Relaxed structures from a DFT study of these cases:
- (2,4-dimethylpentadienyl)(ethylcyclopentadienyl)ruthenium adsorbed on a full inhibitor layer of acetic acid (bound by AcOH → C2H3O2* + ½ H2; 5.6 per nm²) on bare TiN(100)
- the reaction [C2H3O2]* + Ru(EtCp)(dmpd) → dmpd* + [C2H3O2]Ru(EtCp)* (Ru(EtCp)(dmpd) = (2,4-dimethylpentadienyl)(ethylcyclopentadienyl)ruthenium) at a full inhibitor layer of acetic acid (bound by AcOH → C2H3O2* + ½ H2; 5.6 per nm²) on bare TiN(100)
- the reaction Ru(EtCp)(dmpd) → Ru(dmpd)* + EtCp* (Ru(EtCp)(dmpd) = (2,4-dimethylpentadienyl)(ethylcyclopentadienyl)ruthenium) at a full inhibitor layer of acetic acid (bound by AcOH → C2H3O2* + ½ H2; 5.6 per nm²) on bare TiN(100)
- the reaction Ru(EtCp)(dmpd) → Ru(EtCp)* + dmpd* (Ru(EtCp)(dmpd) = (2,4-dimethylpentadienyl)(ethylcyclopentadienyl)ruthenium) at a full inhibitor layer of acetic acid (bound by AcOH → C2H3O2* + ½ H2; 5.6 per nm²) on bare TiN(100)
- (2,4-dimethylpentadienyl)(ethylcyclopentadienyl)ruthenium adsorbed on a full inhibitor layer of acetic acid (bound by AcOH → C2H3O2* + ½ H2; 5.6 per nm²), less one molecule per cell, on bare TiN(100)
- the reaction Ru(EtCp)(dmpd) → Ru(EtCp)* + dmpd* (Ru(EtCp)(dmpd) = (2,4-dimethylpentadienyl)(ethylcyclopentadienyl)ruthenium) at a full inhibitor layer of acetic acid (bound by AcOH → C2H3O2* + ½ H2; 5.6 per nm²), less one molecule per cell, on bare TiN(100)
- the reaction [C2H3O2]* + Ru(EtCp)(dmpd) → dmpd* + [C2H3O2]Ru(EtCp)* (Ru(EtCp)(dmpd) = (2,4-dimethylpentadienyl)(ethylcyclopentadienyl)ruthenium) at a full inhibitor layer of acetic acid (bound by AcOH → C2H3O2* + ½ H2; 5.6 per nm²), less one molecule per cell, on bare TiN(100)

They can include metastable forms and reference structures, such as a clean host or a free molecule. Learned potentials proposed many of the starting structures, and made any amorphous part.

A slab (C34H50N80O20RuTi80), relaxed in r2SCAN+rVV10 with the first 80 atoms held:
265
Lattice="13.3585 0 0 0 13.3585 0 0 0 30" pbc="T T F"
N 0 0 6
N 6.679 0 6
Ti 4.676 0.668 6
Ti 11.355 0.668 6
N 2.672 1.336 6
N 9.351 1.336 6
Ti 0.668 2.004 6
Ti 7.347 2.004 6
N 5.343 2.672 6
N 12.023 2.672 6
Ti 3.34 3.34 6
Ti 10.019 3.34 6
N 1.336 4.008 6
N 8.015 4.008 6
Ti 6.011 4.676 6
Ti 12.691 4.676 6
N 4.008 5.343 6
N 10.687 5.343 6
Ti 2.004 6.011 6
Ti 8.683 6.011 6
N 0 6.679 6
N 6.679 6.679 6
Ti 4.676 7.347 6
Ti 11.355 7.347 6
N 2.672 8.015 6
N 9.351 8.015 6
Ti 0.668 8.683 6
Ti 7.347 8.683 6
N 5.343 9.351 6
N 12.023 9.351 6
Ti 3.34 10.019 6
Ti 10.019 10.019 6
N 1.336 10.687 6
N 8.015 10.687 6
Ti 6.011 11.355 6
Ti 12.691 11.355 6
N 4.008 12.023 6
N 10.687 12.023 6
Ti 2.004 12.691 6
Ti 8.683 12.691 6
Ti 0 0 8.112
Ti 6.679 0 8.112
N 4.676 0.668 8.112
N 11.355 0.668 8.112
Ti 2.672 1.336 8.112
Ti 9.351 1.336 8.112
N 0.668 2.004 8.112
N 7.347 2.004 8.112
Ti 5.343 2.672 8.112
Ti 12.023 2.672 8.112
N 3.34 3.34 8.112
N 10.019 3.34 8.112
Ti 1.336 4.008 8.112
Ti 8.015 4.008 8.112
N 6.011 4.676 8.112
N 12.691 4.676 8.112
Ti 4.008 5.343 8.112
Ti 10.687 5.343 8.112
N 2.004 6.011 8.112
N 8.683 6.011 8.112
Ti 0 6.679 8.112
Ti 6.679 6.679 8.112
N 4.676 7.347 8.112
N 11.355 7.347 8.112
Ti 2.672 8.015 8.112
Ti 9.351 8.015 8.112
N 0.668 8.683 8.112
N 7.347 8.683 8.112
Ti 5.343 9.351 8.112
Ti 12.023 9.351 8.112
N 3.34 10.019 8.112
N 10.019 10.019 8.112
Ti 1.336 10.687 8.112
Ti 8.015 10.687 8.112
N 6.011 11.355 8.112
N 12.691 11.355 8.112
Ti 4.008 12.023 8.112
Ti 10.687 12.023 8.112
N 2.004 12.691 8.112
N 8.683 12.691 8.112
Ti 4.678 0.672 10.221
Ti 11.355 0.665 10.231
Ti 0.658 2.009 10.229
Ti 7.359 1.994 10.219
N 5.348 2.672 10.247
Ti 3.338 3.345 10.223
Ti 10.026 3.341 10.231
Ti 6.012 4.675 10.207
N 4.006 5.348 10.249
Ti 1.996 6.01 10.23
Ti 8.684 6.005 10.224
N 6.675 6.679 10.249
Ti 11.365 7.341 10.228
Ti 4.665 7.357 10.22
Ti 0.668 8.687 10.229
Ti 7.344 8.678 10.221
Ti 3.34 10.025 10.231
Ti 10.013 10.01 10.219
Ti 6.011 11.355 10.216
Ti 12.691 11.355 10.219
Ti 2.01 12.701 10.221
Ti 8.683 12.684 10.23
N 0.002 0.001 10.256
N 2.67 1.344 10.254
N 9.356 1.331 10.257
N 12.02 2.672 10.271
N 1.332 4.008 10.265
N 8.017 4.003 10.251
Ti 12.69 4.675 10.254
N 10.69 5.343 10.266
N 0.002 6.678 10.267
N 2.667 8.02 10.256
N 9.352 8.007 10.251
N 5.342 9.353 10.254
N 12.021 9.35 10.254
N 1.339 10.692 10.255
N 8.014 10.683 10.253
N 4.009 12.026 10.253
N 10.684 12.017 10.255
N 6.681 13.356 10.254
N 6.011 4.675 12.237
N 6.011 11.355 12.247
N 12.691 11.355 12.249
N 11.367 0.63 12.294
N 4.67 0.703 12.281
N 0.646 1.993 12.301
N 7.364 1.974 12.286
Ti 5.36 2.68 12.346
N 3.374 3.358 12.286
N 10.005 3.359 12.298
Ti 4.01 5.347 12.349
N 2.018 5.992 12.291
N 8.649 5.994 12.289
N 4.66 7.376 12.286
N 11.378 7.359 12.301
N 7.352 8.648 12.281
N 0.657 8.719 12.298
N 9.99 9.995 12.285
N 2.033 12.716 12.286
Ti 9.351 1.319 12.37
Ti 2.679 1.354 12.363
Ti 12.006 2.671 12.401
Ti 1.33 3.998 12.384
Ti 8.014 4.003 12.354
N 12.689 4.675 12.401
Ti 10.689 5.356 12.384
Ti 0.014 6.682 12.393
Ti 6.665 6.669 12.351
Ti 2.669 8.036 12.369
Ti 9.343 8.001 12.354
Ti 5.341 9.357 12.364
Ti 12.023 9.356 12.363
N 3.343 10.031 12.36
Ti 1.341 10.704 12.366
Ti 8.008 10.672 12.362
Ti 4.013 12.037 12.362
Ti 10.681 12.003 12.366
N 8.679 12.676 12.357
Ti 0.002 13.352 12.365
Ti 6.683 13.35 12.364
O 9.68 1.411 14.373
O 2.624 1.699 14.385
O 11.695 2.402 14.413
O 5.701 2.802 14.384
O 1.628 3.716 14.4
O 7.708 3.814 14.369
O 4.31 5.534 14.369
O 10.398 5.664 14.412
O 6.319 6.543 14.392
O 0.351 6.886 14.402
O 9.408 7.683 14.372
O 2.364 7.886 14.377
O 5.691 9.485 14.386
O 11.824 9.651 14.379
O 7.719 10.456 14.378
O 1.23 11.052 14.383
O 10.814 11.659 14.386
O 4.301 12.258 14.379
O 0.217 13.058 14.388
O 6.329 13.226 14.383
C 2.304 2.795 14.939
C 6.751 3.225 14.948
C 5.259 6.136 14.949
C 9.748 6.606 14.946
C 10.752 1.749 14.955
C 1.35 7.414 14.969
C 6.736 9.909 14.956
C 11.245 10.617 14.956
C 0.828 12.105 14.954
C 5.281 12.811 14.954
H 3.922 3.112 16.212
H 11.644 4.681 16.232
C 2.839 3.026 16.322
H 8.193 6.226 16.274
H 11.861 0.744 16.427
C 10.934 1.319 16.375
C 6.9 3.015 16.427
C 5.075 6.429 16.41
C 9.264 6.431 16.355
C 6.837 9.729 16.444
C 11.015 10.495 16.435
C 1.141 12.26 16.414
C 5.172 13.011 16.439
H 4.53 7.375 16.465
C 1.339 7.475 16.466
H 2.059 12.851 16.47
H 4.564 0.548 16.596
H 7.76 2.36 16.584
H 7.382 8.797 16.617
H 10.02 10.06 16.562
H 10.095 0.704 16.695
H 2.434 3.936 16.753
H 0.357 7.794 16.811
H 2.117 8.144 16.828
H 6.013 2.565 16.864
H 7.123 3.965 16.915
H 9.753 5.601 16.855
H 4.47 5.659 16.886
H 1.502 6.467 16.857
H 6.029 6.552 16.92
H 9.389 7.357 16.918
H 5.85 9.643 16.894
H 11.749 9.83 16.887
H 7.404 10.545 16.889
H 1.321 11.292 16.878
H 11.02 11.475 16.909
H 4.656 12.169 16.898
H 0.353 12.806 16.929
H 6.151 13.167 16.886
H 2.628 2.168 16.963
H 11.048 2.183 17.034
H 0.114 2.936 17.033
C 12.255 4.785 17.118
C 13.236 3.858 17.541
C 12.238 5.868 18.046
H 11.606 6.741 17.979
H 9.1 3.914 18.084
C 0.49 4.374 18.73
C 9.658 3.462 18.897
H 9.497 2.395 18.973
C 13.237 5.633 19.046
Ru 11.743 4.01 19.156
H 8.874 6.005 19.179
H 1.297 3.914 19.283
H 10.882 1.424 19.652
H 1.121 7.213 19.704
H 12.68 1.423 19.852
C 11.757 1.993 19.934
H 12.131 8.078 19.908
C 9.795 4.28 20.058
C 0.328 6.575 20.117
C 9.044 5.58 20.169
H 8.063 5.407 20.622
C 12.584 7.458 20.684
H 9.572 6.316 20.777
H 0.795 5.997 20.92
C 11.728 2.929 21.013
C 10.728 3.947 21.086
H 11.794 6.847 21.124
H 12.975 8.126 21.453
H 0.413 2.614 21.583
H 10.836 4.67 21.891
C 12.84 2.967 22.027
H 13.001 3.972 22.422
H 12.609 2.305 22.867

A slab (C34H50N80O20RuTi80), relaxed in r2SCAN+rVV10 with the first 80 atoms held:
265
Lattice="13.3585 0 0 0 13.3585 0 0 0 30" pbc="T T F"
N 0 0 6
N 6.679 0 6
Ti 4.676 0.668 6
Ti 11.355 0.668 6
N 2.672 1.336 6
N 9.351 1.336 6
Ti 0.668 2.004 6
Ti 7.347 2.004 6
N 5.343 2.672 6
N 12.023 2.672 6
Ti 3.34 3.34 6
Ti 10.019 3.34 6
N 1.336 4.008 6
N 8.015 4.008 6
Ti 6.011 4.676 6
Ti 12.691 4.676 6
N 4.008 5.343 6
N 10.687 5.343 6
Ti 2.004 6.011 6
Ti 8.683 6.011 6
N 0 6.679 6
N 6.679 6.679 6
Ti 4.676 7.347 6
Ti 11.355 7.347 6
N 2.672 8.015 6
N 9.351 8.015 6
Ti 0.668 8.683 6
Ti 7.347 8.683 6
N 5.343 9.351 6
N 12.023 9.351 6
Ti 3.34 10.019 6
Ti 10.019 10.019 6
N 1.336 10.687 6
N 8.015 10.687 6
Ti 6.011 11.355 6
Ti 12.691 11.355 6
N 4.008 12.023 6
N 10.687 12.023 6
Ti 2.004 12.691 6
Ti 8.683 12.691 6
Ti 0 0 8.112
Ti 6.679 0 8.112
N 4.676 0.668 8.112
N 11.355 0.668 8.112
Ti 2.672 1.336 8.112
Ti 9.351 1.336 8.112
N 0.668 2.004 8.112
N 7.347 2.004 8.112
Ti 5.343 2.672 8.112
Ti 12.023 2.672 8.112
N 3.34 3.34 8.112
N 10.019 3.34 8.112
Ti 1.336 4.008 8.112
Ti 8.015 4.008 8.112
N 6.011 4.676 8.112
N 12.691 4.676 8.112
Ti 4.008 5.343 8.112
Ti 10.687 5.343 8.112
N 2.004 6.011 8.112
N 8.683 6.011 8.112
Ti 0 6.679 8.112
Ti 6.679 6.679 8.112
N 4.676 7.347 8.112
N 11.355 7.347 8.112
Ti 2.672 8.015 8.112
Ti 9.351 8.015 8.112
N 0.668 8.683 8.112
N 7.347 8.683 8.112
Ti 5.343 9.351 8.112
Ti 12.023 9.351 8.112
N 3.34 10.019 8.112
N 10.019 10.019 8.112
Ti 1.336 10.687 8.112
Ti 8.015 10.687 8.112
N 6.011 11.355 8.112
N 12.691 11.355 8.112
Ti 4.008 12.023 8.112
Ti 10.687 12.023 8.112
N 2.004 12.691 8.112
N 8.683 12.691 8.112
Ti 4.677 0.672 10.221
Ti 11.356 0.665 10.23
Ti 0.658 2.009 10.23
Ti 7.359 1.994 10.219
N 5.348 2.672 10.247
Ti 3.338 3.345 10.224
Ti 10.026 3.341 10.231
Ti 6.012 4.676 10.207
N 4.006 5.348 10.25
Ti 1.996 6.01 10.229
Ti 8.684 6.005 10.224
N 6.675 6.679 10.249
Ti 11.365 7.341 10.229
Ti 4.665 7.357 10.22
Ti 0.668 8.687 10.229
Ti 7.344 8.678 10.221
Ti 3.34 10.025 10.232
Ti 10.013 10.009 10.219
Ti 6.011 11.355 10.215
Ti 12.691 11.355 10.219
Ti 2.01 12.701 10.221
Ti 8.682 12.684 10.23
N 0.002 0.001 10.256
N 2.67 1.344 10.255
N 9.356 1.331 10.256
N 12.02 2.672 10.272
N 1.332 4.008 10.265
N 8.017 4.003 10.251
Ti 12.69 4.674 10.255
N 10.69 5.343 10.266
N 0.002 6.678 10.268
N 2.667 8.02 10.256
N 9.352 8.007 10.251
N 5.342 9.353 10.254
N 12.021 9.35 10.255
N 1.339 10.692 10.255
N 8.014 10.683 10.253
N 4.009 12.026 10.253
N 10.684 12.017 10.255
N 6.681 13.356 10.254
N 6.011 4.675 12.236
N 6.011 11.354 12.247
N 12.691 11.355 12.249
N 11.366 0.63 12.293
N 4.67 0.703 12.281
N 0.646 1.992 12.302
N 7.364 1.974 12.286
Ti 5.36 2.679 12.347
N 3.373 3.358 12.286
N 10.005 3.359 12.298
Ti 4.011 5.347 12.35
N 2.018 5.992 12.291
N 8.649 5.994 12.289
N 4.66 7.376 12.286
N 11.378 7.359 12.301
N 7.352 8.648 12.281
N 0.657 8.719 12.298
N 9.99 9.995 12.284
N 2.033 12.716 12.286
Ti 9.349 1.319 12.369
Ti 2.679 1.355 12.364
Ti 12.006 2.67 12.402
Ti 1.329 3.998 12.384
Ti 8.013 4.003 12.354
N 12.689 4.674 12.402
Ti 10.689 5.355 12.384
Ti 0.014 6.683 12.394
Ti 6.665 6.669 12.351
Ti 2.669 8.035 12.368
Ti 9.344 8.001 12.355
Ti 5.341 9.358 12.365
Ti 12.022 9.357 12.363
N 3.343 10.031 12.359
Ti 1.341 10.703 12.364
Ti 8.009 10.672 12.361
Ti 4.013 12.037 12.362
Ti 10.681 12.003 12.364
N 8.679 12.676 12.355
Ti 6.682 13.35 12.365
Ti 0.003 13.351 12.366
O 9.674 1.409 14.369
O 2.624 1.703 14.388
O 11.692 2.395 14.415
O 5.702 2.803 14.384
O 1.627 3.718 14.399
O 7.709 3.814 14.368
O 4.31 5.536 14.37
O 10.403 5.664 14.412
O 6.32 6.543 14.392
O 0.353 6.888 14.402
O 9.41 7.682 14.373
O 2.366 7.888 14.376
O 5.695 9.485 14.387
O 11.822 9.654 14.379
O 7.722 10.457 14.377
O 1.229 11.049 14.382
O 10.811 11.661 14.385
O 4.299 12.258 14.378
O 0.215 13.055 14.388
O 6.327 13.226 14.383
C 2.304 2.8 14.939
C 6.751 3.226 14.948
C 5.258 6.141 14.948
C 9.758 6.608 14.948
C 10.747 1.742 14.953
C 1.352 7.417 14.969
C 6.74 9.91 14.956
C 11.241 10.619 14.955
C 0.824 12.099 14.955
C 5.279 12.811 14.954
H 3.922 3.122 16.212
H 11.655 4.645 16.24
C 2.838 3.036 16.321
H 8.218 6.255 16.306
H 11.863 0.761 16.44
C 10.921 1.307 16.373
C 6.9 3.018 16.427
C 5.072 6.445 16.407
C 9.295 6.442 16.365
C 6.846 9.73 16.444
C 11.009 10.494 16.433
C 1.122 12.248 16.418
C 5.167 13.012 16.438
H 4.558 7.409 16.453
C 1.339 7.481 16.467
H 2.002 12.895 16.492
H 4.552 0.545 16.593
H 7.774 2.383 16.589
H 7.391 8.797 16.615
H 10.045 9.992 16.558
H 10.094 0.669 16.677
H 2.434 3.949 16.748
H 0.374 7.859 16.804
H 2.15 8.108 16.831
H 6.021 2.55 16.86
H 7.1 3.974 16.915
H 9.779 5.604 16.857
H 4.44 5.697 16.882
H 1.44 6.467 16.861
H 6.026 6.541 16.922
H 9.446 7.365 16.926
H 5.861 9.644 16.897
H 11.781 9.88 16.894
H 7.415 10.545 16.887
H 1.355 11.285 16.867
H 10.948 11.475 16.902
H 4.655 12.168 16.897
H 0.299 12.738 16.937
H 6.144 13.175 16.886
H 2.628 2.183 16.968
H 10.999 2.171 17.039
H 0.079 2.846 17.035
C 12.271 4.729 17.125
C 13.227 3.774 17.544
H 11.677 6.7 17.993
H 9.096 3.943 18.092
C 12.286 5.811 18.055
C 0.496 4.271 18.734
C 9.642 3.471 18.903
H 9.452 2.408 18.973
C 13.28 5.545 19.051
Ru 11.74 3.96 19.16
H 8.92 6.029 19.201
H 1.289 3.786 19.287
H 10.811 1.397 19.64
H 1.205 7.094 19.702
H 12.61 1.348 19.834
C 11.702 1.94 19.925
H 12.232 8.005 19.936
C 9.803 4.279 20.068
C 0.402 6.473 20.122
C 9.088 5.597 20.188
H 8.106 5.449 20.65
C 12.683 7.376 20.705
H 9.64 6.318 20.793
H 0.866 5.881 20.918
C 11.701 2.87 21.01
C 10.729 3.914 21.091
H 11.888 6.778 21.153
H 13.096 8.034 21.471
H 0.374 2.481 21.579
H 10.86 4.63 21.899
C 12.815 2.872 22.022
H 13.014 3.871 22.413
H 12.559 2.222 22.865

A slab (C32H47N80O18RuTi80), relaxed in r2SCAN+rVV10 with the first 80 atoms held:
258
Lattice="13.3585 0 0 0 13.3585 0 0 0 30" pbc="T T F"
N 0 0 6
N 6.679 0 6
Ti 4.676 0.668 6
Ti 11.355 0.668 6
N 2.672 1.336 6
N 9.351 1.336 6
Ti 0.668 2.004 6
Ti 7.347 2.004 6
N 5.343 2.672 6
N 12.023 2.672 6
Ti 3.34 3.34 6
Ti 10.019 3.34 6
N 1.336 4.008 6
N 8.015 4.008 6
Ti 6.011 4.676 6
Ti 12.691 4.676 6
N 4.008 5.343 6
N 10.687 5.343 6
Ti 2.004 6.011 6
Ti 8.683 6.011 6
N 0 6.679 6
N 6.679 6.679 6
Ti 4.676 7.347 6
Ti 11.355 7.347 6
N 2.672 8.015 6
N 9.351 8.015 6
Ti 0.668 8.683 6
Ti 7.347 8.683 6
N 5.343 9.351 6
N 12.023 9.351 6
Ti 3.34 10.019 6
Ti 10.019 10.019 6
N 1.336 10.687 6
N 8.015 10.687 6
Ti 6.011 11.355 6
Ti 12.691 11.355 6
N 4.008 12.023 6
N 10.687 12.023 6
Ti 2.004 12.691 6
Ti 8.683 12.691 6
Ti 0 0 8.112
Ti 6.679 0 8.112
N 4.676 0.668 8.112
N 11.355 0.668 8.112
Ti 2.672 1.336 8.112
Ti 9.351 1.336 8.112
N 0.668 2.004 8.112
N 7.347 2.004 8.112
Ti 5.343 2.672 8.112
Ti 12.023 2.672 8.112
N 3.34 3.34 8.112
N 10.019 3.34 8.112
Ti 1.336 4.008 8.112
Ti 8.015 4.008 8.112
N 6.011 4.676 8.112
N 12.691 4.676 8.112
Ti 4.008 5.343 8.112
Ti 10.687 5.343 8.112
N 2.004 6.011 8.112
N 8.683 6.011 8.112
Ti 0 6.679 8.112
Ti 6.679 6.679 8.112
N 4.676 7.347 8.112
N 11.355 7.347 8.112
Ti 2.672 8.015 8.112
Ti 9.351 8.015 8.112
N 0.668 8.683 8.112
N 7.347 8.683 8.112
Ti 5.343 9.351 8.112
Ti 12.023 9.351 8.112
N 3.34 10.019 8.112
N 10.019 10.019 8.112
Ti 1.336 10.687 8.112
Ti 8.015 10.687 8.112
N 6.011 11.355 8.112
N 12.691 11.355 8.112
Ti 4.008 12.023 8.112
Ti 10.687 12.023 8.112
N 2.004 12.691 8.112
N 8.683 12.691 8.112
Ti 11.365 0.648 10.246
Ti 4.673 0.67 10.222
N 9.355 1.331 10.247
Ti 0.671 2.002 10.23
Ti 7.342 1.997 10.221
N 5.344 2.672 10.246
Ti 3.342 3.347 10.219
Ti 10.015 3.356 10.238
Ti 6.018 4.677 10.21
Ti 12.694 4.684 10.245
N 4.008 5.349 10.249
Ti 2.001 6.012 10.223
Ti 8.68 6.004 10.227
Ti 11.356 7.338 10.222
Ti 4.666 7.357 10.222
Ti 0.669 8.685 10.221
Ti 7.347 8.68 10.225
N 12.021 9.35 10.247
Ti 3.344 10.024 10.232
Ti 10.016 10.018 10.223
Ti 6.013 11.356 10.216
Ti 12.69 11.36 10.219
Ti 2.003 12.7 10.223
Ti 8.68 12.673 10.241
N 0.003 0.001 10.262
N 2.673 1.343 10.255
N 12.02 2.67 10.258
N 1.334 4.007 10.257
N 8.015 4.001 10.253
N 10.687 5.343 10.26
N 0.002 6.681 10.257
N 6.676 6.681 10.254
N 2.669 8.02 10.258
N 9.35 8.009 10.256
N 5.343 9.353 10.257
N 1.339 10.69 10.25
N 8.014 10.681 10.254
N 4.007 12.025 10.252
N 10.685 12.018 10.264
N 6.68 13.356 10.256
Ti 9.358 1.317 12.245
N 6.009 4.677 12.238
N 6.01 11.356 12.246
N 12.694 11.352 12.249
N 4.668 0.703 12.283
N 0.648 1.994 12.31
N 7.361 1.973 12.299
Ti 5.358 2.674 12.347
Ti 12.015 2.673 12.275
N 3.369 3.361 12.28
Ti 4.012 5.345 12.347
N 2.016 5.993 12.285
N 8.651 5.994 12.302
N 4.657 7.379 12.282
N 11.378 7.362 12.279
N 7.355 8.648 12.289
N 0.658 8.712 12.287
Ti 12.025 9.348 12.344
N 9.993 9.994 12.287
N 2.036 12.712 12.28
N 11.355 0.662 12.391
Ti 2.673 1.364 12.364
N 10.012 3.334 12.368
Ti 1.339 4.006 12.366
Ti 8.01 3.991 12.359
N 12.693 4.673 12.374
Ti 10.679 5.35 12.375
Ti 0.008 6.676 12.372
Ti 6.671 6.668 12.36
Ti 2.661 8.029 12.372
Ti 9.339 8.002 12.366
Ti 5.343 9.362 12.368
N 3.344 10.027 12.359
Ti 1.345 10.691 12.352
Ti 8.016 10.68 12.365
Ti 4.006 12.037 12.358
Ti 10.69 12.004 12.384
N 8.682 12.684 12.382
Ti 0.002 13.35 12.38
Ti 6.671 13.348 12.365
O 2.623 1.742 14.405
O 5.625 2.864 14.389
O 1.615 3.753 14.383
O 7.635 3.868 14.387
O 4.284 5.579 14.37
O 10.558 5.755 14.369
O 6.287 6.595 14.391
O 0.307 6.858 14.381
O 9.506 7.736 14.399
O 2.313 7.873 14.397
O 5.701 9.509 14.395
O 11.887 9.594 14.367
O 7.732 10.472 14.375
O 1.265 10.977 14.375
O 10.861 11.59 14.408
O 4.254 12.27 14.377
O 0.287 12.994 14.377
O 6.276 13.244 14.392
H 8.393 0.939 14.915
C 2.267 2.83 14.948
C 5.19 6.264 14.928
C 0.882 12.035 14.947
C 5.202 12.879 14.949
C 6.6 3.427 14.962
C 10.106 6.774 14.963
C 1.29 7.399 14.967
C 6.757 9.916 14.959
C 11.333 10.56 14.965
H 12.365 4.167 15.234
H 9.701 3.787 15.378
C 10.453 3.032 15.533
C 11.864 3.235 15.453
H 0.177 1.75 15.727
C 12.482 1.97 15.74
C 10.19 1.66 15.822
C 8.837 1.035 15.916
H 9.251 12.277 15.916
C 11.451 1.011 15.959
H 11.595 13.315 16.116
H 4.523 7.775 16.193
C 4.915 6.762 16.316
H 4.237 0.64 16.433
H 8.176 1.721 16.449
C 2.676 3.047 16.376
H 3.766 3.091 16.395
C 10.348 6.853 16.44
C 6.894 9.692 16.437
C 1.179 12.191 16.409
C 5 13.218 16.398
C 6.503 3.61 16.452
C 1.196 7.501 16.462
C 11.21 10.441 16.459
H 2.022 12.883 16.487
H 11.258 7.444 16.578
H 7.362 8.711 16.562
C 8.823 13.026 16.58
H 5.721 4.341 16.664
H 0.421 8.236 16.693
H 10.259 9.942 16.667
H 2.259 3.974 16.76
H 4.159 6.153 16.807
H 7.803 12.719 16.805
H 5.914 0.229 16.855
H 6.201 2.674 16.923
H 7.445 3.963 16.865
H 10.519 5.861 16.856
H 0.874 6.545 16.878
H 5.829 6.815 16.906
H 9.53 7.365 16.945
H 2.136 7.823 16.9
H 5.922 9.675 16.926
H 12.014 9.826 16.858
H 7.546 10.442 16.879
H 1.459 11.24 16.856
H 11.19 11.415 16.943
H 4.619 12.352 16.939
H 0.334 12.642 16.93
H 2.363 2.205 16.994
Ru 11.366 2.617 17.501
H 9.394 13.044 17.512
H 0.556 3.573 18.282
H 9.27 4.38 18.315
H 1.01 1.235 18.539
H 8.06 2.342 18.611
C 12.919 3.499 18.711
C 10.2 3.979 18.715
H 13.183 0.127 19.247
C 12.588 2.209 19.231
H 12.603 4.404 19.212
H 10.806 4.735 19.196
C 0.265 1.123 19.327
C 10.086 2.657 19.25
H 8.79 0.921 19.375
C 8.737 2.01 19.401
C 11.24 1.877 19.555
H 11.057 0.848 19.856
H 0.793 1.186 20.285
H 8.287 2.307 20.354
